Relaxed structures from a DFT study of Ni on Zn's site in ZnSe (F-43m)

They can include metastable forms and reference structures, such as a clean host or a free molecule. Learned potentials proposed many of the starting structures, and made any amorphous part.

The perfect supercell (108 Se and 108 Zn atoms), relaxed in DD-r2SCAN:
216
Lattice="0 16.9995 0 -16.9995 0 0 0 0 16.9995" pbc="T T T"
Zn -11.333 0 0
Zn -5.667 0 0
Zn 0 0 0
Zn -14.166 2.833 0
Zn -8.5 2.833 0
Zn -2.833 2.833 0
Zn -11.333 5.667 0
Zn -5.667 5.667 0
Zn 0 5.667 0
Zn -14.166 8.5 0
Zn -8.5 8.5 0
Zn -2.833 8.5 0
Zn -11.333 11.333 0
Zn -5.667 11.333 0
Zn 0 11.333 0
Zn -14.166 14.166 0
Zn -8.5 14.166 0
Zn -2.833 14.166 0
Se -15.583 1.417 1.417
Se -9.916 1.417 1.417
Se -4.25 1.417 1.417
Se -12.75 4.25 1.417
Se -7.083 4.25 1.417
Se -1.417 4.25 1.417
Se -15.583 7.083 1.417
Se -9.916 7.083 1.417
Se -4.25 7.083 1.417
Se -12.75 9.916 1.417
Se -7.083 9.916 1.417
Se -1.417 9.916 1.417
Se -15.583 12.75 1.417
Se -9.916 12.75 1.417
Se -4.25 12.75 1.417
Se -12.75 15.583 1.417
Se -7.083 15.583 1.417
Se -1.417 15.583 1.417
Zn -14.166 0 2.833
Zn -8.5 0 2.833
Zn -2.833 0 2.833
Zn -11.333 2.833 2.833
Zn -5.667 2.833 2.833
Zn 0 2.833 2.833
Zn -14.166 5.667 2.833
Zn -8.5 5.667 2.833
Zn -2.833 5.667 2.833
Zn -11.333 8.5 2.833
Zn -5.667 8.5 2.833
Zn 0 8.5 2.833
Zn -14.166 11.333 2.833
Zn -8.5 11.333 2.833
Zn -2.833 11.333 2.833
Zn -11.333 14.166 2.833
Zn -5.667 14.166 2.833
Zn 0 14.166 2.833
Se -12.75 1.417 4.25
Se -7.083 1.417 4.25
Se -1.417 1.417 4.25
Se -15.583 4.25 4.25
Se -9.916 4.25 4.25
Se -4.25 4.25 4.25
Se -12.75 7.083 4.25
Se -7.083 7.083 4.25
Se -1.417 7.083 4.25
Se -15.583 9.916 4.25
Se -9.916 9.916 4.25
Se -4.25 9.916 4.25
Se -12.75 12.75 4.25
Se -7.083 12.75 4.25
Se -1.417 12.75 4.25
Se -15.583 15.583 4.25
Se -9.916 15.583 4.25
Se -4.25 15.583 4.25
Zn -11.333 0 5.667
Zn -5.667 0 5.667
Zn 0 0 5.667
Zn -14.166 2.833 5.667
Zn -8.5 2.833 5.667
Zn -2.833 2.833 5.667
Zn -11.333 5.667 5.667
Zn -5.667 5.667 5.667
Zn 0 5.667 5.667
Zn -14.166 8.5 5.667
Zn -8.5 8.5 5.667
Zn -2.833 8.5 5.667
Zn -11.333 11.333 5.667
Zn -5.667 11.333 5.667
Zn 0 11.333 5.667
Zn -14.166 14.166 5.667
Zn -8.5 14.166 5.667
Zn -2.833 14.166 5.667
Se -15.583 1.417 7.083
Se -9.916 1.417 7.083
Se -4.25 1.417 7.083
Se -12.75 4.25 7.083
Se -7.083 4.25 7.083
Se -1.417 4.25 7.083
Se -15.583 7.083 7.083
Se -9.916 7.083 7.083
Se -4.25 7.083 7.083
Se -12.75 9.916 7.083
Se -7.083 9.916 7.083
Se -1.417 9.916 7.083
Se -15.583 12.75 7.083
Se -9.916 12.75 7.083
Se -4.25 12.75 7.083
Se -12.75 15.583 7.083
Se -7.083 15.583 7.083
Se -1.417 15.583 7.083
Zn -14.166 0 8.5
Zn -8.5 0 8.5
Zn -2.833 0 8.5
Zn -11.333 2.833 8.5
Zn -5.667 2.833 8.5
Zn 0 2.833 8.5
Zn -14.166 5.667 8.5
Zn -8.5 5.667 8.5
Zn -2.833 5.667 8.5
Zn -11.333 8.5 8.5
Zn -5.667 8.5 8.5
Zn 0 8.5 8.5
Zn -14.166 11.333 8.5
Zn -8.5 11.333 8.5
Zn -2.833 11.333 8.5
Zn -11.333 14.166 8.5
Zn -5.667 14.166 8.5
Zn 0 14.166 8.5
Se -12.75 1.417 9.916
Se -7.083 1.417 9.916
Se -1.417 1.417 9.916
Se -15.583 4.25 9.916
Se -9.916 4.25 9.916
Se -4.25 4.25 9.916
Se -12.75 7.083 9.916
Se -7.083 7.083 9.916
Se -1.417 7.083 9.916
Se -15.583 9.916 9.916
Se -9.916 9.916 9.916
Se -4.25 9.916 9.916
Se -12.75 12.75 9.916
Se -7.083 12.75 9.916
Se -1.417 12.75 9.916
Se -15.583 15.583 9.916
Se -9.916 15.583 9.916
Se -4.25 15.583 9.916
Zn -11.333 0 11.333
Zn -5.667 0 11.333
Zn 0 0 11.333
Zn -14.166 2.833 11.333
Zn -8.5 2.833 11.333
Zn -2.833 2.833 11.333
Zn -11.333 5.667 11.333
Zn -5.667 5.667 11.333
Zn 0 5.667 11.333
Zn -14.166 8.5 11.333
Zn -8.5 8.5 11.333
Zn -2.833 8.5 11.333
Zn -11.333 11.333 11.333
Zn -5.667 11.333 11.333
Zn 0 11.333 11.333
Zn -14.166 14.166 11.333
Zn -8.5 14.166 11.333
Zn -2.833 14.166 11.333
Se -15.583 1.417 12.75
Se -9.916 1.417 12.75
Se -4.25 1.417 12.75
Se -12.75 4.25 12.75
Se -7.083 4.25 12.75
Se -1.417 4.25 12.75
Se -15.583 7.083 12.75
Se -9.916 7.083 12.75
Se -4.25 7.083 12.75
Se -12.75 9.916 12.75
Se -7.083 9.916 12.75
Se -1.417 9.916 12.75
Se -15.583 12.75 12.75
Se -9.916 12.75 12.75
Se -4.25 12.75 12.75
Se -12.75 15.583 12.75
Se -7.083 15.583 12.75
Se -1.417 15.583 12.75
Zn -14.166 0 14.166
Zn -8.5 0 14.166
Zn -2.833 0 14.166
Zn -11.333 2.833 14.166
Zn -5.667 2.833 14.166
Zn 0 2.833 14.166
Zn -14.166 5.667 14.166
Zn -8.5 5.667 14.166
Zn -2.833 5.667 14.166
Zn -11.333 8.5 14.166
Zn -5.667 8.5 14.166
Zn 0 8.5 14.166
Zn -14.166 11.333 14.166
Zn -8.5 11.333 14.166
Zn -2.833 11.333 14.166
Zn -11.333 14.166 14.166
Zn -5.667 14.166 14.166
Zn 0 14.166 14.166
Se -12.75 1.417 15.583
Se -7.083 1.417 15.583
Se -1.417 1.417 15.583
Se -15.583 4.25 15.583
Se -9.916 4.25 15.583
Se -4.25 4.25 15.583
Se -12.75 7.083 15.583
Se -7.083 7.083 15.583
Se -1.417 7.083 15.583
Se -15.583 9.916 15.583
Se -9.916 9.916 15.583
Se -4.25 9.916 15.583
Se -12.75 12.75 15.583
Se -7.083 12.75 15.583
Se -1.417 12.75 15.583
Se -15.583 15.583 15.583
Se -9.916 15.583 15.583
Se -4.25 15.583 15.583

The perfect supercell (108 Se and 108 Zn atoms), relaxed in HISS:
216
Lattice="0 16.9995 0 -16.9995 0 0 0 0 16.9995" pbc="T T T"
Zn -11.333 0 0
Zn -5.667 0 0
Zn 0 0 0
Zn -14.166 2.833 0
Zn -8.5 2.833 0
Zn -2.833 2.833 0
Zn -11.333 5.667 0
Zn -5.667 5.667 0
Zn 0 5.667 0
Zn -14.166 8.5 0
Zn -8.5 8.5 0
Zn -2.833 8.5 0
Zn -11.333 11.333 0
Zn -5.667 11.333 0
Zn 0 11.333 0
Zn -14.166 14.166 0
Zn -8.5 14.166 0
Zn -2.833 14.166 0
Se -15.583 1.417 1.417
Se -9.916 1.417 1.417
Se -4.25 1.417 1.417
Se -12.75 4.25 1.417
Se -7.083 4.25 1.417
Se -1.417 4.25 1.417
Se -15.583 7.083 1.417
Se -9.916 7.083 1.417
Se -4.25 7.083 1.417
Se -12.75 9.916 1.417
Se -7.083 9.916 1.417
Se -1.417 9.916 1.417
Se -15.583 12.75 1.417
Se -9.916 12.75 1.417
Se -4.25 12.75 1.417
Se -12.75 15.583 1.417
Se -7.083 15.583 1.417
Se -1.417 15.583 1.417
Zn -14.166 0 2.833
Zn -8.5 0 2.833
Zn -2.833 0 2.833
Zn -11.333 2.833 2.833
Zn -5.667 2.833 2.833
Zn 0 2.833 2.833
Zn -14.166 5.667 2.833
Zn -8.5 5.667 2.833
Zn -2.833 5.667 2.833
Zn -11.333 8.5 2.833
Zn -5.667 8.5 2.833
Zn 0 8.5 2.833
Zn -14.166 11.333 2.833
Zn -8.5 11.333 2.833
Zn -2.833 11.333 2.833
Zn -11.333 14.166 2.833
Zn -5.667 14.166 2.833
Zn 0 14.166 2.833
Se -12.75 1.417 4.25
Se -7.083 1.417 4.25
Se -1.417 1.417 4.25
Se -15.583 4.25 4.25
Se -9.916 4.25 4.25
Se -4.25 4.25 4.25
Se -12.75 7.083 4.25
Se -7.083 7.083 4.25
Se -1.417 7.083 4.25
Se -15.583 9.916 4.25
Se -9.916 9.916 4.25
Se -4.25 9.916 4.25
Se -12.75 12.75 4.25
Se -7.083 12.75 4.25
Se -1.417 12.75 4.25
Se -15.583 15.583 4.25
Se -9.916 15.583 4.25
Se -4.25 15.583 4.25
Zn -11.333 0 5.667
Zn -5.667 0 5.667
Zn 0 0 5.667
Zn -14.166 2.833 5.667
Zn -8.5 2.833 5.667
Zn -2.833 2.833 5.667
Zn -11.333 5.667 5.667
Zn -5.667 5.667 5.667
Zn 0 5.667 5.667
Zn -14.166 8.5 5.667
Zn -8.5 8.5 5.667
Zn -2.833 8.5 5.667
Zn -11.333 11.333 5.667
Zn -5.667 11.333 5.667
Zn 0 11.333 5.667
Zn -14.166 14.166 5.667
Zn -8.5 14.166 5.667
Zn -2.833 14.166 5.667
Se -15.583 1.417 7.083
Se -9.916 1.417 7.083
Se -4.25 1.417 7.083
Se -12.75 4.25 7.083
Se -7.083 4.25 7.083
Se -1.417 4.25 7.083
Se -15.583 7.083 7.083
Se -9.916 7.083 7.083
Se -4.25 7.083 7.083
Se -12.75 9.916 7.083
Se -7.083 9.916 7.083
Se -1.417 9.916 7.083
Se -15.583 12.75 7.083
Se -9.916 12.75 7.083
Se -4.25 12.75 7.083
Se -12.75 15.583 7.083
Se -7.083 15.583 7.083
Se -1.417 15.583 7.083
Zn -14.166 0 8.5
Zn -8.5 0 8.5
Zn -2.833 0 8.5
Zn -11.333 2.833 8.5
Zn -5.667 2.833 8.5
Zn 0 2.833 8.5
Zn -14.166 5.667 8.5
Zn -8.5 5.667 8.5
Zn -2.833 5.667 8.5
Zn -11.333 8.5 8.5
Zn -5.667 8.5 8.5
Zn 0 8.5 8.5
Zn -14.166 11.333 8.5
Zn -8.5 11.333 8.5
Zn -2.833 11.333 8.5
Zn -11.333 14.166 8.5
Zn -5.667 14.166 8.5
Zn 0 14.166 8.5
Se -12.75 1.417 9.916
Se -7.083 1.417 9.916
Se -1.417 1.417 9.916
Se -15.583 4.25 9.916
Se -9.916 4.25 9.916
Se -4.25 4.25 9.916
Se -12.75 7.083 9.916
Se -7.083 7.083 9.916
Se -1.417 7.083 9.916
Se -15.583 9.916 9.916
Se -9.916 9.916 9.916
Se -4.25 9.916 9.916
Se -12.75 12.75 9.916
Se -7.083 12.75 9.916
Se -1.417 12.75 9.916
Se -15.583 15.583 9.916
Se -9.916 15.583 9.916
Se -4.25 15.583 9.916
Zn -11.333 0 11.333
Zn -5.667 0 11.333
Zn 0 0 11.333
Zn -14.166 2.833 11.333
Zn -8.5 2.833 11.333
Zn -2.833 2.833 11.333
Zn -11.333 5.667 11.333
Zn -5.667 5.667 11.333
Zn 0 5.667 11.333
Zn -14.166 8.5 11.333
Zn -8.5 8.5 11.333
Zn -2.833 8.5 11.333
Zn -11.333 11.333 11.333
Zn -5.667 11.333 11.333
Zn 0 11.333 11.333
Zn -14.166 14.166 11.333
Zn -8.5 14.166 11.333
Zn -2.833 14.166 11.333
Se -15.583 1.417 12.75
Se -9.916 1.417 12.75
Se -4.25 1.417 12.75
Se -12.75 4.25 12.75
Se -7.083 4.25 12.75
Se -1.417 4.25 12.75
Se -15.583 7.083 12.75
Se -9.916 7.083 12.75
Se -4.25 7.083 12.75
Se -12.75 9.916 12.75
Se -7.083 9.916 12.75
Se -1.417 9.916 12.75
Se -15.583 12.75 12.75
Se -9.916 12.75 12.75
Se -4.25 12.75 12.75
Se -12.75 15.583 12.75
Se -7.083 15.583 12.75
Se -1.417 15.583 12.75
Zn -14.166 0 14.166
Zn -8.5 0 14.166
Zn -2.833 0 14.166
Zn -11.333 2.833 14.166
Zn -5.667 2.833 14.166
Zn 0 2.833 14.166
Zn -14.166 5.667 14.166
Zn -8.5 5.667 14.166
Zn -2.833 5.667 14.166
Zn -11.333 8.5 14.166
Zn -5.667 8.5 14.166
Zn 0 8.5 14.166
Zn -14.166 11.333 14.166
Zn -8.5 11.333 14.166
Zn -2.833 11.333 14.166
Zn -11.333 14.166 14.166
Zn -5.667 14.166 14.166
Zn 0 14.166 14.166
Se -12.75 1.417 15.583
Se -7.083 1.417 15.583
Se -1.417 1.417 15.583
Se -15.583 4.25 15.583
Se -9.916 4.25 15.583
Se -4.25 4.25 15.583
Se -12.75 7.083 15.583
Se -7.083 7.083 15.583
Se -1.417 7.083 15.583
Se -15.583 9.916 15.583
Se -9.916 9.916 15.583
Se -4.25 9.916 15.583
Se -12.75 12.75 15.583
Se -7.083 12.75 15.583
Se -1.417 12.75 15.583
Se -15.583 15.583 15.583
Se -9.916 15.583 15.583
Se -4.25 15.583 15.583

The perfect supercell (108 Se and 108 Zn atoms), relaxed in r2SCAN:
216
Lattice="0 16.9995 0 -16.9995 0 0 0 0 16.9995" pbc="T T T"
Zn -11.333 0 0
Zn -5.667 0 0
Zn 0 0 0
Zn -14.166 2.833 0
Zn -8.5 2.833 0
Zn -2.833 2.833 0
Zn -11.333 5.667 0
Zn -5.667 5.667 0
Zn 0 5.667 0
Zn -14.166 8.5 0
Zn -8.5 8.5 0
Zn -2.833 8.5 0
Zn -11.333 11.333 0
Zn -5.667 11.333 0
Zn 0 11.333 0
Zn -14.166 14.166 0
Zn -8.5 14.166 0
Zn -2.833 14.166 0
Se -15.583 1.417 1.417
Se -9.916 1.417 1.417
Se -4.25 1.417 1.417
Se -12.75 4.25 1.417
Se -7.083 4.25 1.417
Se -1.417 4.25 1.417
Se -15.583 7.083 1.417
Se -9.916 7.083 1.417
Se -4.25 7.083 1.417
Se -12.75 9.916 1.417
Se -7.083 9.916 1.417
Se -1.417 9.916 1.417
Se -15.583 12.75 1.417
Se -9.916 12.75 1.417
Se -4.25 12.75 1.417
Se -12.75 15.583 1.417
Se -7.083 15.583 1.417
Se -1.417 15.583 1.417
Zn -14.166 0 2.833
Zn -8.5 0 2.833
Zn -2.833 0 2.833
Zn -11.333 2.833 2.833
Zn -5.667 2.833 2.833
Zn 0 2.833 2.833
Zn -14.166 5.667 2.833
Zn -8.5 5.667 2.833
Zn -2.833 5.667 2.833
Zn -11.333 8.5 2.833
Zn -5.667 8.5 2.833
Zn 0 8.5 2.833
Zn -14.166 11.333 2.833
Zn -8.5 11.333 2.833
Zn -2.833 11.333 2.833
Zn -11.333 14.166 2.833
Zn -5.667 14.166 2.833
Zn 0 14.166 2.833
Se -12.75 1.417 4.25
Se -7.083 1.417 4.25
Se -1.417 1.417 4.25
Se -15.583 4.25 4.25
Se -9.916 4.25 4.25
Se -4.25 4.25 4.25
Se -12.75 7.083 4.25
Se -7.083 7.083 4.25
Se -1.417 7.083 4.25
Se -15.583 9.916 4.25
Se -9.916 9.916 4.25
Se -4.25 9.916 4.25
Se -12.75 12.75 4.25
Se -7.083 12.75 4.25
Se -1.417 12.75 4.25
Se -15.583 15.583 4.25
Se -9.916 15.583 4.25
Se -4.25 15.583 4.25
Zn -11.333 0 5.667
Zn -5.667 0 5.667
Zn 0 0 5.667
Zn -14.166 2.833 5.667
Zn -8.5 2.833 5.667
Zn -2.833 2.833 5.667
Zn -11.333 5.667 5.667
Zn -5.667 5.667 5.667
Zn 0 5.667 5.667
Zn -14.166 8.5 5.667
Zn -8.5 8.5 5.667
Zn -2.833 8.5 5.667
Zn -11.333 11.333 5.667
Zn -5.667 11.333 5.667
Zn 0 11.333 5.667
Zn -14.166 14.166 5.667
Zn -8.5 14.166 5.667
Zn -2.833 14.166 5.667
Se -15.583 1.417 7.083
Se -9.916 1.417 7.083
Se -4.25 1.417 7.083
Se -12.75 4.25 7.083
Se -7.083 4.25 7.083
Se -1.417 4.25 7.083
Se -15.583 7.083 7.083
Se -9.916 7.083 7.083
Se -4.25 7.083 7.083
Se -12.75 9.916 7.083
Se -7.083 9.916 7.083
Se -1.417 9.916 7.083
Se -15.583 12.75 7.083
Se -9.916 12.75 7.083
Se -4.25 12.75 7.083
Se -12.75 15.583 7.083
Se -7.083 15.583 7.083
Se -1.417 15.583 7.083
Zn -14.166 0 8.5
Zn -8.5 0 8.5
Zn -2.833 0 8.5
Zn -11.333 2.833 8.5
Zn -5.667 2.833 8.5
Zn 0 2.833 8.5
Zn -14.166 5.667 8.5
Zn -8.5 5.667 8.5
Zn -2.833 5.667 8.5
Zn -11.333 8.5 8.5
Zn -5.667 8.5 8.5
Zn 0 8.5 8.5
Zn -14.166 11.333 8.5
Zn -8.5 11.333 8.5
Zn -2.833 11.333 8.5
Zn -11.333 14.166 8.5
Zn -5.667 14.166 8.5
Zn 0 14.166 8.5
Se -12.75 1.417 9.916
Se -7.083 1.417 9.916
Se -1.417 1.417 9.916
Se -15.583 4.25 9.916
Se -9.916 4.25 9.916
Se -4.25 4.25 9.916
Se -12.75 7.083 9.916
Se -7.083 7.083 9.916
Se -1.417 7.083 9.916
Se -15.583 9.916 9.916
Se -9.916 9.916 9.916
Se -4.25 9.916 9.916
Se -12.75 12.75 9.916
Se -7.083 12.75 9.916
Se -1.417 12.75 9.916
Se -15.583 15.583 9.916
Se -9.916 15.583 9.916
Se -4.25 15.583 9.916
Zn -11.333 0 11.333
Zn -5.667 0 11.333
Zn 0 0 11.333
Zn -14.166 2.833 11.333
Zn -8.5 2.833 11.333
Zn -2.833 2.833 11.333
Zn -11.333 5.667 11.333
Zn -5.667 5.667 11.333
Zn 0 5.667 11.333
Zn -14.166 8.5 11.333
Zn -8.5 8.5 11.333
Zn -2.833 8.5 11.333
Zn -11.333 11.333 11.333
Zn -5.667 11.333 11.333
Zn 0 11.333 11.333
Zn -14.166 14.166 11.333
Zn -8.5 14.166 11.333
Zn -2.833 14.166 11.333
Se -15.583 1.417 12.75
Se -9.916 1.417 12.75
Se -4.25 1.417 12.75
Se -12.75 4.25 12.75
Se -7.083 4.25 12.75
Se -1.417 4.25 12.75
Se -15.583 7.083 12.75
Se -9.916 7.083 12.75
Se -4.25 7.083 12.75
Se -12.75 9.916 12.75
Se -7.083 9.916 12.75
Se -1.417 9.916 12.75
Se -15.583 12.75 12.75
Se -9.916 12.75 12.75
Se -4.25 12.75 12.75
Se -12.75 15.583 12.75
Se -7.083 15.583 12.75
Se -1.417 15.583 12.75
Zn -14.166 0 14.166
Zn -8.5 0 14.166
Zn -2.833 0 14.166
Zn -11.333 2.833 14.166
Zn -5.667 2.833 14.166
Zn 0 2.833 14.166
Zn -14.166 5.667 14.166
Zn -8.5 5.667 14.166
Zn -2.833 5.667 14.166
Zn -11.333 8.5 14.166
Zn -5.667 8.5 14.166
Zn 0 8.5 14.166
Zn -14.166 11.333 14.166
Zn -8.5 11.333 14.166
Zn -2.833 11.333 14.166
Zn -11.333 14.166 14.166
Zn -5.667 14.166 14.166
Zn 0 14.166 14.166
Se -12.75 1.417 15.583
Se -7.083 1.417 15.583
Se -1.417 1.417 15.583
Se -15.583 4.25 15.583
Se -9.916 4.25 15.583
Se -4.25 4.25 15.583
Se -12.75 7.083 15.583
Se -7.083 7.083 15.583
Se -1.417 7.083 15.583
Se -15.583 9.916 15.583
Se -9.916 9.916 15.583
Se -4.25 9.916 15.583
Se -12.75 12.75 15.583
Se -7.083 12.75 15.583
Se -1.417 12.75 15.583
Se -15.583 15.583 15.583
Se -9.916 15.583 15.583
Se -4.25 15.583 15.583

The perfect supercell (32 Se and 32 Zn atoms), relaxed in HSE06:
64
Lattice="0 11.333 0 -11.333 0 0 0 0 11.333" pbc="T T T"
Zn -5.667 -0.001 0.001
Zn -0.001 -0.001 0.001
Zn -8.501 2.833 0.001
Zn -2.834 2.833 0.001
Zn -5.667 5.666 0.001
Zn -0.001 5.666 0.001
Zn -8.501 8.499 0.001
Zn -2.834 8.499 0.001
Se -9.916 1.417 1.416
Se -4.249 1.417 1.416
Se -7.082 4.251 1.416
Se -1.416 4.251 1.416
Se -9.916 7.084 1.416
Se -4.249 7.084 1.416
Se -7.082 9.917 1.416
Se -1.416 9.917 1.416
Zn -8.501 -0.001 2.834
Zn -2.834 -0.001 2.834
Zn -5.667 2.833 2.834
Zn -0.001 2.833 2.834
Zn -8.501 5.666 2.834
Zn -2.834 5.666 2.834
Zn -5.667 8.499 2.834
Zn -0.001 8.499 2.834
Se -7.082 1.417 4.249
Se -1.416 1.417 4.249
Se -9.916 4.251 4.249
Se -4.249 4.251 4.249
Se -7.082 7.084 4.249
Se -1.416 7.084 4.249
Se -9.916 9.917 4.249
Se -4.249 9.917 4.249
Zn -5.667 -0.001 5.667
Zn -0.001 -0.001 5.667
Zn -8.501 2.833 5.667
Zn -2.834 2.833 5.667
Zn -5.667 5.666 5.667
Zn -0.001 5.666 5.667
Zn -8.501 8.499 5.667
Zn -2.834 8.499 5.667
Se -9.916 1.417 7.082
Se -4.249 1.417 7.082
Se -7.082 4.251 7.082
Se -1.416 4.251 7.082
Se -9.916 7.084 7.082
Se -4.249 7.084 7.082
Se -7.082 9.917 7.082
Se -1.416 9.917 7.082
Zn -8.501 -0.001 8.501
Zn -2.834 -0.001 8.501
Zn -5.667 2.833 8.501
Zn -0.001 2.833 8.501
Zn -8.501 5.666 8.501
Zn -2.834 5.666 8.501
Zn -5.667 8.499 8.501
Zn -0.001 8.499 8.501
Se -7.082 1.417 9.916
Se -1.416 1.417 9.916
Se -9.916 4.251 9.916
Se -4.249 4.251 9.916
Se -7.082 7.084 9.916
Se -1.416 7.084 9.916
Se -9.916 9.917 9.916
Se -4.249 9.917 9.916
